Relaxed structures: Im-3m Ta(110) on F-43m ScAuSn(110)

4 cells of Ta(110) on 1 of ScAuSn(110), with [1-10] along [1-10]; the film is strained by −2.1% and −2.1% in the plane and +2.4% along its normal. The learned potential PET-MAD placed the film on the substrate, for up to three pairs of terminations. DFT then relaxed up to 6 Å on each side of the interface, with the rest of the substrate held and the rest of the film rigid, and the same atoms of each slab alone.

The interface (10 Au, 10 Sc, 10 Sn and 20 Ta atoms), relaxed in r2SCAN+rVV10:
50
Lattice="4.5607 0 0 0 6.4499 0 0 0 46.08" pbc="T T F"
Sn 2.275 0.13 6.751
Au 4.56 4.958 7.031
Sc 2.279 3.28 7.082
Sc 0.002 0.005 9.247
Au 2.281 1.576 9.274
Sn 4.559 3.204 9.258
Sn 2.28 0 11.546
Sc 2.28 3.225 11.546
Au 0 4.837 11.546
Sc 0 0 13.826
Au 2.28 1.613 13.826
Sn 0 3.225 13.826
Sn 2.28 0 16.106
Sc 2.28 3.225 16.106
Au 0 4.837 16.106
Sc 0 0 18.387
Au 2.28 1.613 18.387
Sn 0 3.225 18.387
Sn 2.28 0 20.667
Sc 2.28 3.225 20.667
Au 0 4.837 20.667
Sc 0 0 22.947
Au 2.28 1.613 22.947
Sn 0 3.225 22.947
Sc 2.279 3.231 25.242
Au 4.559 4.841 25.173
Sn 2.279 0.033 25.253
Sc 4.558 0.009 27.437
Au 2.277 1.631 27.616
Sn 4.558 3.376 27.559
Ta 2.275 3.347 29.821
Ta 2.276 0.012 29.983
Ta 4.556 1.634 29.952
Ta 4.556 4.928 30.037
Ta 2.275 1.688 32.274
Ta 4.555 3.275 32.3
Ta 2.275 4.893 32.323
Ta 4.555 0.079 32.354
Ta 2.275 0.065 34.691
Ta 4.556 1.677 34.691
Ta 2.275 3.29 34.691
Ta 4.556 4.902 34.691
Ta 4.557 0.064 37.098
Ta 2.276 1.677 37.098
Ta 4.557 3.289 37.098
Ta 2.276 4.902 37.098
Ta 2.28 0.063 39.363
Ta 4.56 1.676 39.363
Ta 2.28 3.288 39.363
Ta 4.56 4.901 39.363

The slab of F-43m ScAuSn(110) alone (10 Au, 10 Sc and 10 Sn atoms), relaxed in r2SCAN+rVV10:
30
Lattice="4.5607 0 0 0 6.4499 0 0 0 34.56" pbc="T T F"
Sn 2.275 0.13 6.787
Sc 2.279 3.28 7.118
Au 4.56 4.958 7.067
Sc 0.002 0.005 9.283
Au 2.281 1.576 9.31
Sn 4.559 3.204 9.294
Sn 2.28 0 11.581
Sc 2.28 3.225 11.581
Au 0 4.837 11.581
Sc 0 0 13.862
Au 2.28 1.613 13.862
Sn 0 3.225 13.862
Sn 2.28 0 16.142
Sc 2.28 3.225 16.142
Au 0 4.837 16.142
Sc 0 0 18.423
Au 2.28 1.613 18.423
Sn 0 3.225 18.423
Sn 2.28 0 20.703
Sc 2.28 3.225 20.703
Au 0 4.837 20.703
Sc 0 0 22.983
Au 2.28 1.613 22.983
Sn 0 3.225 22.983
Au 0 4.847 25.245
Sc 2.28 3.243 25.266
Sn 2.28 6.431 25.267
Sc 0 0.075 27.442
Au 2.28 1.725 27.419
Sn 4.56 3.381 27.756

The strained slab of Im-3m Ta(110) alone (20 Ta atoms), relaxed in r2SCAN+rVV10:
20
Lattice="4.5607 0 0 0 6.4499 0 0 0 22.4" pbc="T T F"
Ta 2.268 0.066 6.541
Ta 4.549 1.678 6.541
Ta 2.268 3.291 6.541
Ta 4.549 4.903 6.541
Ta 4.55 0.066 8.839
Ta 2.269 1.678 8.84
Ta 4.55 3.291 8.84
Ta 2.269 4.903 8.839
Ta 2.27 0.065 11.201
Ta 4.55 1.678 11.201
Ta 2.27 3.29 11.201
Ta 4.55 4.903 11.201
Ta 4.551 0.065 13.608
Ta 2.271 1.677 13.608
Ta 4.551 3.29 13.608
Ta 2.271 4.902 13.608
Ta 2.274 0.064 15.873
Ta 4.554 1.677 15.873
Ta 2.274 3.289 15.873
Ta 4.554 4.901 15.873
